Relaxed structures: Fm-3m Al(100) on Pc Ag2ZnSiO4(010)

10 cells of Al(100) on 2 of Ag2ZnSiO4(010), with [011] along [100]; the film is strained by −0.9% and −3.9% in the plane and +2.9% along its normal. The learned potential PET-MAD placed the film on the substrate, for up to three pairs of terminations. DFT then relaxed up to 6 Å on each side of the interface, with the rest of the substrate held and the rest of the film rigid, and the same atoms of each slab alone.

The strained slab of Fm-3m Al(100) alone (Al60), relaxed in r2SCAN+rVV10:
60
Lattice="5.4185 0 0 -0.2337 13.8935 0 0 0 24" pbc="T T F"
Al 1.816 0.012 6.909
Al 4.525 0.012 6.909
Al 1.769 2.791 6.909
Al 4.478 2.791 6.909
Al 1.722 5.57 6.909
Al 4.431 5.57 6.909
Al 1.675 8.348 6.909
Al 4.385 8.348 6.909
Al 1.629 11.127 6.909
Al 4.338 11.127 6.909
Al 0.438 1.402 8.945
Al 3.147 1.402 8.945
Al 0.391 4.18 8.945
Al 3.1 4.18 8.945
Al 0.344 6.959 8.945
Al 3.054 6.959 8.945
Al 0.298 9.738 8.945
Al 3.007 9.738 8.945
Al 0.251 12.517 8.945
Al 2.96 12.517 8.945
Al 1.816 0.012 10.988
Al 4.525 0.012 10.988
Al 1.769 2.791 10.988
Al 4.479 2.791 10.988
Al 1.723 5.569 10.988
Al 4.432 5.569 10.988
Al 1.676 8.348 10.988
Al 4.385 8.348 10.988
Al 1.629 11.127 10.988
Al 4.338 11.127 10.988
Al 0.439 1.401 13.024
Al 3.148 1.401 13.024
Al 0.392 4.18 13.024
Al 3.101 4.18 13.024
Al 0.345 6.959 13.024
Al 3.054 6.959 13.024
Al 0.298 9.737 13.024
Al 3.008 9.737 13.024
Al 0.252 12.516 13.024
Al 2.961 12.516 13.024
Al 1.814 0.012 15.082
Al 4.523 0.012 15.082
Al 1.767 2.791 15.082
Al 4.477 2.791 15.082
Al 1.72 5.57 15.082
Al 4.43 5.57 15.082
Al 1.674 8.348 15.082
Al 4.383 8.348 15.082
Al 1.627 11.127 15.082
Al 4.336 11.127 15.082
Al 0.437 1.399 17.148
Al 3.146 1.399 17.148
Al 0.39 4.178 17.148
Al 3.099 4.178 17.148
Al 0.343 6.957 17.148
Al 3.052 6.957 17.148
Al 0.296 9.736 17.148
Al 3.006 9.736 17.148
Al 0.25 12.514 17.148
Al 2.959 12.514 17.148
